Relaxed structures from a DFT study of interstitial O near the interface of amorphous Al2O3 on amorphous InGaZn4O7

They can include metastable forms and reference structures, such as a clean host or a free molecule. Learned potentials proposed many of the starting structures, and made any amorphous part.

A periodic cell (Al52Ga11In11O156Zn44, charge -1, net moment 1 μB), relaxed in r2SCAN:
274
Lattice="11 0 0 0 11 0 0 0 25.5228" pbc="T T T"
Zn 0.723 1.462 0.11
Zn 3.353 4.357 0.198
Al 10.524 4.657 0.334
Zn 2.312 6.914 0.283
O 8.564 7.694 0.264
Ga 6.583 0.532 0.412
O 5.386 4.324 0.414
Zn 5.064 8.846 0.357
Zn 10.519 7.875 0.511
O 7.062 9.747 0.551
In 7.372 5.763 0.829
O 3.143 8.838 0.771
O 5.88 7.28 1.34
Zn 8.64 2.221 1.413
O 3.927 1.792 1.514
O 2.883 5.643 1.542
O 10.504 1.559 1.794
O 6.825 1.31 2.079
O 7.737 3.853 2.098
In 7.69 8.466 2.115
O 10.706 4.542 2.155
O 0.763 7.631 2.182
In 5.64 3.115 2.269
Zn 4.436 6.524 2.372
Zn 1.23 5.742 2.593
Zn 2.337 8.87 2.58
O 8.257 6.516 2.686
Zn 10.669 10.879 2.693
Ga 3.054 0.965 2.894
O 9.508 9.346 2.972
O 1.653 10.681 2.962
Zn 0.32 2.802 3.127
O 4.877 4.884 3.323
In 8.899 4.779 3.64
O 3.759 7.916 3.627
O 2.178 2.451 3.71
Zn 10.516 7.779 3.679
O 6.924 9.585 3.676
Zn 6.283 0.583 3.804
O 4.349 10.992 3.78
O 5.434 2.486 4.381
Zn 5.224 8.959 4.431
O 1.914 5.486 4.454
In 3.409 3.869 4.631
Ga 8.638 10.04 4.602
O 10.279 0.189 4.746
O 10.21 3.362 4.718
Zn 5.77 5.751 4.812
O 9.927 6.329 4.994
O 0.946 8.449 4.952
Zn 1.085 10.419 5.008
Zn 2.603 7.303 5.094
O 7.656 0.462 5.338
O 7.568 4.987 5.326
Zn 4.263 0.562 5.642
O 6.367 7.385 5.581
In 0.355 4.848 5.749
O 8.945 8.67 5.807
Zn 9.435 1.595 5.889
Ga 8.149 6.873 5.894
O 4.634 4.67 6.079
O 2.409 0.23 6.168
In 6.428 3.237 6.171
O 5.029 9.779 6.189
O 1.814 3.579 6.646
In 10.762 8.03 6.686
O 3.283 7.717 6.848
Zn 6.614 10.822 6.883
O 5.366 1.47 7.014
Zn 1.513 1.653 7.009
O 8.194 2.465 7.141
Zn 5.359 8.162 7.226
O 0.573 6.186 7.421
Zn 2.834 9.608 7.387
O 10.703 1.476 7.591
O 8.76 6.918 7.73
O 0.845 9.402 7.715
Zn 4.678 5.147 7.953
O 6.239 4.048 8.207
Zn 2.336 6.826 8.244
O 6.749 9.643 8.411
Zn 9.706 2.879 8.527
Ga 1.982 3.841 8.502
O 5.61 6.773 8.536
Zn 4.24 1.196 8.564
Zn 0.071 10.869 8.664
Zn 7.003 2.366 8.78
Zn 7.3 5.636 8.831
O 2.562 2.122 8.879
Zn 10.249 5.741 8.932
O 3.858 10.312 8.918
O 3.119 5.127 9.113
In 8.334 8.534 9.141
O 8.794 4.49 9.331
O 0.4 4.018 9.398
O 9.515 10.158 9.697
O 5.699 1.415 9.921
O 2.447 7.683 9.914
O 8.572 2.063 10.072
Zn 5.696 10.252 10.067
O 1.173 0 10.291
O 10.461 7.145 10.252
O 7.538 7.099 10.419
Zn 5.522 7.297 10.391
In 2.849 9.621 10.676
Ga 8.563 0.393 10.821
In 2.168 1.722 10.98
Ga 8.433 3.702 11.097
Ga 1.099 7.268 11.06
Zn 3.475 5.139 11.196
O 4.779 8.864 11.248
O 6.614 3.927 11.343
O 7.178 10.378 11.345
Ga 5.421 2.497 11.376
Zn 0.416 4.42 11.356
Zn 10.786 9.999 11.41
O 3.72 3.213 11.497
Zn 8.993 6.964 11.72
O 3.515 0.331 11.797
O 9.614 4.958 11.834
O 4.948 6.157 11.943
O 1.196 8.824 12.031
O 0.732 2.687 12.146
O 1.71 5.775 12.058
O 9.774 0.44 12.193
O 9.403 8.663 12.638
Zn 6.482 5.328 12.769
O 8.465 2.67 12.884
Zn 4.743 7.865 12.977
Zn 7.74 9.592 13.016
O 5.653 1.645 13.116
Ga 10.194 2.007 13.119
Al 4.139 0.552 13.402
O 8.017 6.253 13.609
Zn 0.015 8.593 13.68
Zn 9.686 5.308 13.79
O 3.023 7.556 13.881
Al 2.02 6.092 14.017
Ga 7.124 2.439 14.115
Zn 1.583 2.723 14.131
Zn 4.328 3.278 14.055
O 6.347 8.332 14.104
O 2.752 4.454 14.224
O 0.235 6.693 14.233
O 3.201 1.688 14.26
O 6.193 4.091 14.327
O 4.239 10.009 14.327
O 0.218 1.273 14.403
O 10.557 3.756 14.378
O 7.224 10.639 14.606
O 1.241 9.64 14.799
Al 2.864 8.95 14.941
Al 7.589 7.335 14.97
Al 5.791 9.779 15.258
Al 0.383 0.013 15.527
O 7.789 1.897 15.769
O 9.054 7.865 15.844
Al 8.136 0.193 15.981
O 4.375 5.724 16.006
O 1.847 6.033 15.982
O 9.732 10.453 15.954
Al 10.776 3.785 16.102
Al 2.984 4.457 16.136
Al 5.909 4.783 16.055
Al 0.215 6.736 16.066
O 1.517 3.264 16.241
O 4.606 3.256 16.159
O 6.882 6.369 16.243
O 5.349 0.18 16.552
O 10.112 5.437 16.565
O 3.187 8.488 16.6
O 6.339 8.895 16.697
O 0.976 0.506 17.024
O 7.391 4.146 16.966
Al 9.757 8.997 16.971
Al 4.856 1.796 17.13
O 0.358 8.226 17.074
O 9.868 2.846 17.208
Al 3.521 6.52 17.408
Al 1.649 1.986 17.506
Al 7.966 2.543 17.542
Al 8.525 5.393 17.494
O 7.747 10.997 17.724
Al 6.445 7.471 17.809
O 3.083 4.755 17.913
Al 1.945 8.735 17.869
O 3.305 1.53 17.955
Al 6.083 10.252 17.983
O 6.174 2.333 18.25
O 5.042 6.574 18.438
O 7.787 6.59 18.585
O 2.424 7.237 18.613
O 9.514 9.441 18.676
O 1.112 2.936 18.887
O 2.22 10.103 18.93
O 9.179 4.555 19.019
O 8.815 1.89 19.078
Al 10.224 3.069 19.07
O 6.052 8.824 19.085
O 5.091 0.115 19.335
Al 8.95 0.134 19.258
Al 3.336 0.409 19.352
Al 2.538 4.19 19.462
Al 5.704 3.053 19.792
O 3.895 3.057 20.073
O 6.474 4.639 20.066
O 1.181 5.293 20.054
Al 8.249 5.581 20.132
Al 5.243 5.908 20.07
Al 10.048 8.493 20.059
O 0.775 8.446 20.213
O 10.689 0.261 20.315
Al 2.078 6.963 20.329
O 9.435 6.942 20.421
Al 1.211 10.187 20.539
O 3.623 5.549 20.609
Al 5.1 8.611 20.56
O 7.752 10.832 20.566
Al 6.095 0.333 20.88
O 10.541 3.055 20.889
O 3.387 8.289 20.938
O 2.514 0.45 20.956
O 5.753 2.008 21.218
O 5.941 7.129 21.177
Al 0.622 4.338 21.398
O 9.459 9.132 21.611
Al 10.686 1.488 21.687
O 5.33 9.951 21.657
Al 4.019 2.636 21.889
O 2.283 3.705 22.027
O 8.512 5.46 21.967
O 1.922 6.635 22.117
Al 9.125 7.239 22.155
Al 8.419 10.471 22.234
O 9.188 1.113 22.515
Al 3.33 5.318 22.517
O 0.924 10.103 22.469
Al 3.049 8.025 22.721
Al 2.257 0.378 22.834
O 4.639 4.043 22.829
O 0.951 1.719 22.949
O 0.134 4.75 23.013
O 6.835 0.251 23.053
O 3.855 1.247 23.073
O 4.283 6.787 23.145
Al 6.039 7.101 23.068
O 7.75 7.685 23.126
O 10.515 7.471 23.227
O 7.383 3.278 23.425
Al 10.633 9.267 23.447
O 3.338 9.727 23.416
Al 5.128 10.354 23.409
Al 8.192 4.829 23.534
Al 7.889 1.625 23.59
Al 0.872 6.334 23.636
Al 1.423 3.456 23.77
O 8.972 9.864 23.88
O 6.599 5.594 24.04
Al 5.809 3.904 24.135
O 2.363 5.176 24.128
O 5.859 8.723 24.06
O 1.969 7.845 24.186
Al 7.744 8.795 24.59
O 2.706 2.806 24.893
Al 2.128 9.524 24.944
O 2.188 0.334 25.027
O 5.464 2.321 24.994
O 0.309 9.461 25.15
Al 3.78 1.429 25.156
O 0.209 3.231 25.152
O 8.906 4.853 25.161
O 4.952 10.972 25.153
O 8.124 1.365 25.289
O 0.341 6.156 25.438

A periodic cell (Al52Ga11In11O156Zn44, net moment 2 μB), relaxed in r2SCAN:
274
Lattice="11 0 0 0 11 0 0 0 25.5228" pbc="T T T"
Zn 0.722 1.454 0.101
Zn 3.362 4.34 0.216
Zn 2.382 6.873 0.217
Al 10.532 4.659 0.337
O 8.574 7.701 0.277
Ga 6.594 0.54 0.404
O 5.388 4.33 0.425
Zn 5.074 8.855 0.359
Zn 10.539 7.873 0.503
O 7.071 9.754 0.559
In 7.386 5.781 0.829
O 3.154 8.82 0.766
Zn 8.647 2.232 1.407
O 5.892 7.293 1.363
O 3.93 1.796 1.526
O 2.893 5.646 1.548
O 10.506 1.561 1.802
O 6.835 1.315 2.076
O 7.741 3.865 2.1
In 7.701 8.484 2.121
O 10.708 4.547 2.166
O 0.749 7.643 2.2
In 5.649 3.118 2.262
Zn 4.445 6.521 2.374
Zn 1.232 5.762 2.574
Zn 2.336 8.855 2.559
O 8.264 6.537 2.708
Zn 10.678 10.878 2.683
Ga 3.051 0.964 2.895
O 9.513 9.357 2.997
O 1.661 10.673 2.971
Zn 0.314 2.807 3.128
O 4.872 4.877 3.339
In 8.898 4.787 3.641
O 3.765 7.917 3.635
O 2.173 2.446 3.726
Zn 10.512 7.773 3.687
O 6.936 9.615 3.698
Zn 6.295 0.59 3.796
O 4.352 10.995 3.793
O 5.472 2.462 4.375
Zn 5.229 8.961 4.415
O 1.908 5.507 4.459
In 3.382 3.89 4.624
Ga 8.661 10.046 4.617
O 10.199 3.363 4.733
O 10.291 0.2 4.76
Zn 5.76 5.759 4.822
O 9.917 6.342 5.016
O 0.948 8.45 4.971
Zn 1.101 10.419 4.998
Zn 2.608 7.324 5.101
O 7.559 4.995 5.329
O 7.686 0.481 5.365
Zn 4.269 0.574 5.644
O 6.351 7.391 5.606
In 0.349 4.859 5.749
O 8.93 8.684 5.838
Zn 9.439 1.598 5.897
Ga 8.141 6.877 5.904
In 6.429 3.237 6.147
O 4.635 4.641 6.08
O 2.418 0.229 6.175
O 5.055 9.79 6.176
O 1.807 3.586 6.641
In 10.753 8.034 6.691
O 3.315 7.749 6.865
Zn 6.626 10.826 6.888
O 5.373 1.466 7.022
Zn 1.508 1.66 6.992
O 8.182 2.465 7.149
Zn 5.365 8.2 7.252
O 0.581 6.199 7.423
Zn 2.795 9.622 7.413
O 10.691 1.488 7.576
O 8.743 6.909 7.742
O 0.831 9.411 7.722
Zn 4.675 5.128 7.946
O 6.26 4.059 8.195
Zn 2.342 6.823 8.238
O 6.699 9.572 8.387
Ga 1.98 3.838 8.499
O 5.606 6.756 8.519
Zn 4.232 1.2 8.571
Zn 9.727 2.887 8.552
Zn 0.057 10.882 8.664
Zn 7.005 2.372 8.782
Zn 7.308 5.639 8.839
O 2.547 2.111 8.866
Zn 10.25 5.746 8.932
O 3.861 10.307 8.924
O 3.121 5.126 9.1
In 8.337 8.526 9.162
O 8.793 4.491 9.331
O 0.394 4.02 9.39
O 9.491 10.175 9.669
O 5.704 1.419 9.912
O 2.431 7.686 9.905
O 8.564 2.066 10.065
Zn 5.672 10.239 10.068
O 10.436 7.16 10.243
O 1.158 0 10.288
O 7.519 7.079 10.411
Zn 5.502 7.274 10.388
In 2.831 9.615 10.687
Ga 8.549 0.396 10.815
In 2.161 1.718 10.982
Ga 8.422 3.699 11.11
Ga 1.079 7.269 11.05
Zn 3.458 5.132 11.212
O 4.771 8.848 11.237
O 6.601 3.934 11.326
O 7.177 10.339 11.304
Ga 5.413 2.499 11.376
Zn 0.408 4.416 11.359
Zn 10.769 10.005 11.418
O 3.708 3.207 11.456
Zn 8.974 6.957 11.73
O 3.521 0.323 11.781
O 9.607 4.957 11.829
O 4.939 6.154 11.937
O 1.697 5.776 12.041
O 1.183 8.826 12.021
O 0.718 2.682 12.135
O 9.75 0.443 12.188
O 9.396 8.672 12.615
Zn 6.473 5.322 12.773
O 8.451 2.668 12.872
Zn 4.742 7.859 12.987
Zn 7.73 9.591 13.013
O 5.653 1.638 13.101
Ga 10.184 2.011 13.124
Al 4.14 0.544 13.393
O 8.014 6.256 13.597
Zn 0.001 8.591 13.679
Zn 9.679 5.301 13.794
O 3.014 7.552 13.869
Al 2.008 6.089 14.018
Ga 7.117 2.435 14.116
Zn 1.579 2.715 14.132
Zn 4.327 3.271 14.085
O 6.349 8.334 14.094
O 3.199 1.685 14.237
O 2.747 4.45 14.208
O 0.218 6.689 14.213
O 6.189 4.088 14.324
O 4.236 10.002 14.318
O 0.223 1.254 14.38
O 10.539 3.737 14.371
O 7.218 10.646 14.594
O 1.235 9.63 14.791
Al 2.858 8.942 14.939
Al 7.588 7.335 14.97
Al 5.788 9.782 15.259
Al 0.379 0.005 15.521
O 7.79 1.897 15.762
O 9.069 7.855 15.83
O 9.727 10.445 15.944
Al 8.133 0.192 15.976
O 4.364 5.721 16
O 1.822 6.023 15.957
Al 10.77 3.777 16.099
Al 2.966 4.466 16.132
Al 5.904 4.784 16.06
Al 0.192 6.738 16.053
O 1.513 3.258 16.231
O 4.604 3.252 16.16
O 6.869 6.37 16.233
O 5.349 0.177 16.549
O 10.104 5.427 16.551
O 3.187 8.479 16.595
O 6.36 8.896 16.689
O 0.974 0.504 17.013
O 7.39 4.144 16.966
Al 9.756 8.994 16.97
Al 4.856 1.793 17.135
O 0.357 8.221 17.07
O 9.864 2.841 17.208
Al 3.535 6.518 17.418
Al 1.649 1.981 17.502
Al 7.964 2.537 17.545
Al 8.534 5.378 17.502
O 7.749 0.007 17.72
Al 6.453 7.469 17.806
O 3.074 4.758 17.906
Al 1.944 8.728 17.866
O 3.304 1.528 17.953
Al 6.089 10.251 17.981
O 6.173 2.333 18.252
O 5.054 6.563 18.436
O 7.797 6.588 18.576
O 2.432 7.235 18.613
O 9.511 9.441 18.673
O 1.113 2.936 18.88
O 2.219 10.1 18.924
O 9.188 4.554 19.024
O 8.815 1.892 19.085
Al 10.228 3.066 19.075
O 6.05 8.82 19.078
O 5.093 0.113 19.331
Al 8.955 0.136 19.261
Al 3.337 0.403 19.347
Al 2.536 4.186 19.455
Al 5.707 3.056 19.794
O 3.897 3.063 20.074
O 6.482 4.641 20.07
O 1.187 5.288 20.058
Al 8.253 5.58 20.135
Al 5.251 5.908 20.076
Al 10.048 8.493 20.058
O 0.776 8.442 20.209
O 10.692 0.259 20.314
Al 2.083 6.96 20.33
O 9.432 6.944 20.423
Al 1.214 10.183 20.533
O 3.63 5.554 20.613
Al 5.104 8.613 20.56
O 7.754 10.831 20.567
Al 6.096 0.335 20.873
O 10.553 3.051 20.893
O 3.389 8.293 20.937
O 2.519 0.446 20.951
O 5.753 2.008 21.22
O 5.947 7.133 21.181
Al 0.629 4.337 21.404
O 9.464 9.133 21.615
Al 10.694 1.484 21.689
O 5.336 9.955 21.658
Al 4.024 2.641 21.892
O 2.291 3.706 22.042
O 8.518 5.46 21.973
O 1.926 6.632 22.12
Al 9.126 7.241 22.157
Al 8.422 10.472 22.235
O 9.194 1.114 22.514
Al 3.338 5.323 22.52
O 0.931 10.1 22.466
Al 3.051 8.033 22.716
Al 2.267 0.373 22.821
O 4.647 4.048 22.835
O 0.958 1.712 22.958
O 0.144 4.747 23.023
O 6.841 0.254 23.063
O 3.857 1.25 23.079
Al 6.043 7.106 23.072
O 7.755 7.683 23.135
O 4.286 6.797 23.152
O 10.514 7.471 23.235
O 7.386 3.282 23.434
Al 10.636 9.27 23.445
O 3.343 9.734 23.419
Al 5.136 10.358 23.409
Al 8.196 4.833 23.54
Al 7.897 1.63 23.587
Al 0.871 6.337 23.634
Al 1.427 3.453 23.773
O 8.977 9.868 23.883
Al 5.814 3.908 24.142
O 2.379 5.186 24.144
O 6.604 5.6 24.055
O 5.867 8.729 24.067
O 1.965 7.855 24.178
Al 7.752 8.799 24.593
O 2.711 2.805 24.898
Al 2.132 9.524 24.948
O 5.466 2.324 25.007
O 2.199 0.331 25.058
Al 3.782 1.424 25.155
O 0.218 3.23 25.163
O 8.915 4.859 25.168
O 0.313 9.469 25.152
O 4.96 10.974 25.158
O 8.135 1.373 25.289
O 0.358 6.156 25.447

A periodic cell (Al52Ga11In11O156Zn44, charge -2), relaxed in r2SCAN:
274
Lattice="11 0 0 0 11 0 0 0 25.5228" pbc="T T T"
Zn 0.723 1.44 0.098
Zn 3.427 4.344 0.209
Zn 2.346 6.876 0.239
Ga 6.535 0.625 0.312
Al 10.517 4.655 0.334
O 8.547 7.705 0.26
Zn 5.049 8.91 0.372
O 5.45 4.474 0.486
Zn 10.503 7.856 0.506
O 7.098 9.824 0.511
In 7.301 5.778 0.813
O 3.095 8.799 0.764
Zn 8.638 2.201 1.392
O 5.858 7.385 1.368
O 3.921 1.798 1.496
O 2.881 5.63 1.544
O 10.52 1.554 1.792
O 6.815 1.314 2.042
O 7.77 3.828 2.108
In 7.665 8.511 2.083
In 5.655 3.13 2.189
O 10.701 4.551 2.161
O 0.724 7.627 2.193
Zn 4.44 6.532 2.342
Zn 1.228 5.75 2.574
Zn 2.306 8.854 2.56
O 8.195 6.529 2.684
Zn 10.654 10.879 2.688
Ga 3.051 0.97 2.866
O 9.49 9.355 2.989
O 1.649 10.682 2.954
Zn 0.317 2.812 3.114
O 4.894 4.906 3.317
In 8.89 4.795 3.615
O 3.739 7.92 3.62
O 2.176 2.45 3.709
Zn 10.496 7.787 3.68
O 6.912 9.592 3.689
Zn 6.287 0.593 3.751
O 4.345 10.993 3.763
O 5.41 2.491 4.366
O 1.912 5.486 4.447
Zn 5.18 9.003 4.397
In 3.437 3.879 4.575
Ga 8.625 10.043 4.611
O 10.207 3.37 4.717
O 10.277 0.194 4.755
Zn 5.78 5.776 4.793
O 0.947 8.464 4.948
O 9.917 6.348 4.995
Zn 1.098 10.438 4.976
Zn 2.599 7.298 5.081
O 7.644 0.476 5.333
O 7.571 4.993 5.325
Zn 4.269 0.611 5.608
O 6.374 7.395 5.593
In 0.353 4.855 5.736
O 8.94 8.69 5.845
Zn 9.426 1.61 5.872
Ga 8.153 6.875 5.892
In 6.421 3.251 6.146
O 4.63 4.678 6.064
O 2.414 0.249 6.154
O 4.983 9.788 6.186
O 1.789 3.585 6.659
In 10.777 8.052 6.676
O 3.281 7.703 6.841
Zn 6.589 10.82 6.857
O 5.365 1.48 7.014
Zn 1.494 1.663 6.98
O 8.191 2.48 7.131
Zn 5.353 8.151 7.199
Zn 2.873 9.619 7.345
O 0.563 6.198 7.416
O 10.696 1.469 7.597
O 8.742 6.901 7.738
O 0.881 9.386 7.738
Zn 4.666 5.155 7.931
O 6.228 4.052 8.198
Zn 2.324 6.834 8.242
O 6.734 9.652 8.396
Zn 9.695 2.878 8.517
Ga 1.972 3.838 8.505
O 5.602 6.776 8.534
Zn 4.228 1.199 8.552
Zn 0.083 10.861 8.655
Zn 6.988 2.362 8.755
Zn 7.293 5.633 8.813
O 2.556 2.121 8.888
Zn 10.241 5.742 8.921
O 3.857 10.315 8.918
O 3.115 5.123 9.111
In 8.313 8.533 9.113
O 8.787 4.488 9.332
O 0.392 4.021 9.403
O 9.513 10.143 9.682
O 5.692 1.415 9.915
O 2.461 7.663 9.927
O 8.559 2.057 10.062
Zn 5.686 10.252 10.057
O 10.472 7.125 10.263
O 1.167 10.991 10.296
O 7.536 7.106 10.415
Zn 5.518 7.295 10.387
In 2.843 9.614 10.664
Ga 8.56 0.382 10.801
In 2.168 1.714 10.98
Ga 8.428 3.695 11.089
Ga 1.108 7.252 11.067
Zn 3.479 5.134 11.183
O 4.776 8.861 11.248
O 6.612 3.919 11.35
O 7.173 10.373 11.335
Ga 5.42 2.49 11.374
Zn 0.409 4.416 11.355
Zn 10.775 9.976 11.399
O 3.72 3.208 11.504
Zn 8.993 6.959 11.71
O 3.513 0.32 11.796
O 9.607 4.947 11.838
O 4.949 6.152 11.942
O 1.195 8.814 12.03
O 0.728 2.68 12.144
O 1.715 5.76 12.066
O 9.77 0.429 12.174
O 9.401 8.656 12.636
Zn 6.481 5.321 12.771
O 8.467 2.66 12.885
Zn 4.741 7.861 12.973
Zn 7.735 9.586 13.008
O 5.651 1.635 13.117
Ga 10.192 1.99 13.106
Al 4.136 0.54 13.4
O 8.016 6.246 13.61
Zn 0.015 8.582 13.678
Zn 9.684 5.298 13.793
O 3.025 7.544 13.887
Al 2.024 6.076 14.021
Ga 7.125 2.428 14.116
Zn 1.577 2.715 14.13
Zn 4.328 3.263 14.054
O 6.346 8.327 14.101
O 2.756 4.439 14.228
O 0.239 6.684 14.237
O 3.194 1.675 14.253
O 6.195 4.08 14.327
O 4.239 10 14.331
O 0.211 1.261 14.396
O 10.568 3.754 14.382
O 7.224 10.633 14.605
O 1.243 9.631 14.793
Al 2.864 8.939 14.947
Al 7.585 7.329 14.972
Al 5.792 9.772 15.265
Al 0.383 0.002 15.522
O 7.795 1.887 15.768
O 9.053 7.854 15.841
O 9.733 10.439 15.947
Al 8.137 0.182 15.982
O 4.372 5.701 16.011
O 1.848 6.009 15.984
Al 10.786 3.775 16.107
Al 2.988 4.434 16.142
Al 5.913 4.772 16.056
Al 0.223 6.722 16.069
O 1.523 3.244 16.244
O 4.611 3.235 16.157
O 6.864 6.364 16.235
O 5.354 0.168 16.559
O 10.122 5.427 16.573
O 3.186 8.476 16.603
O 6.351 8.887 16.698
O 0.98 0.494 17.016
O 7.404 4.139 16.96
Al 9.76 8.985 16.967
Al 4.862 1.782 17.141
O 0.364 8.214 17.07
O 9.874 2.837 17.209
Al 3.528 6.489 17.421
Al 1.658 1.967 17.512
Al 7.974 2.534 17.544
Al 8.543 5.372 17.509
O 7.753 10.989 17.723
Al 6.448 7.457 17.809
O 3.092 4.725 17.921
Al 1.95 8.717 17.881
O 3.312 1.514 17.961
Al 6.09 10.245 17.999
O 6.184 2.327 18.248
O 5.05 6.55 18.44
O 7.794 6.575 18.58
O 2.423 7.209 18.609
O 9.518 9.427 18.668
O 1.12 2.913 18.89
O 2.23 10.092 18.927
O 9.186 4.537 19.025
O 8.821 1.879 19.077
Al 10.237 3.053 19.08
O 6.045 8.806 19.081
Al 8.959 0.123 19.267
O 5.104 0.114 19.35
Al 3.345 0.399 19.371
Al 2.565 4.164 19.485
Al 5.723 3.028 19.804
Al 10.051 8.472 20.049
O 3.916 3.02 20.093
O 6.49 4.619 20.063
O 1.196 5.263 20.055
Al 8.257 5.562 20.144
Al 5.259 5.885 20.077
O 0.781 8.435 20.197
O 10.682 0.256 20.305
Al 2.084 6.936 20.331
O 9.448 6.918 20.413
Al 1.204 10.181 20.539
O 3.644 5.509 20.612
Al 5.105 8.583 20.564
O 7.75 10.809 20.555
Al 6.106 0.313 20.924
O 10.555 3.045 20.892
O 3.391 8.251 20.922
O 2.497 0.432 20.956
O 5.789 1.999 21.235
O 5.954 7.107 21.175
Al 0.646 4.316 21.414
O 9.451 9.113 21.585
Al 10.683 1.478 21.697
O 5.314 9.923 21.655
Al 4.066 2.619 21.928
O 2.311 3.696 22.041
O 8.519 5.454 21.972
O 1.927 6.603 22.11
Al 9.122 7.234 22.149
Al 8.428 10.455 22.227
O 9.171 1.108 22.491
Al 3.36 5.287 22.545
O 0.899 10.106 22.46
Al 3.047 7.997 22.71
Al 2.245 0.368 22.851
O 4.665 4.01 22.899
O 6.836 0.214 23.03
O 3.866 1.195 23.05
O 0.949 1.724 22.952
O 0.153 4.73 23.024
O 4.288 6.773 23.135
Al 6.048 7.081 23.086
O 7.753 7.688 23.119
O 10.519 7.458 23.212
O 7.402 3.278 23.433
O 3.316 9.693 23.39
Al 5.102 10.312 23.415
Al 8.177 4.831 23.545
Al 10.637 9.251 23.453
Al 7.87 1.619 23.586
Al 0.872 6.322 23.633
Al 1.458 3.455 23.792
O 8.988 9.853 23.859
O 6.601 5.586 24.043
O 2.379 5.178 24.147
O 5.855 8.697 24.059
O 1.954 7.832 24.163
Al 5.826 3.812 24.257
Al 7.733 8.819 24.586
O 2.785 2.805 24.858
Al 2.12 9.508 24.933
O 2.175 0.326 24.973
O 5.567 2.171 24.959
Al 3.865 1.421 25.106
O 0.269 3.24 25.188
O 8.904 4.863 25.171
O 0.304 9.444 25.152
O 4.88 10.853 25.174
O 8.202 1.343 25.265
O 0.343 6.152 25.436
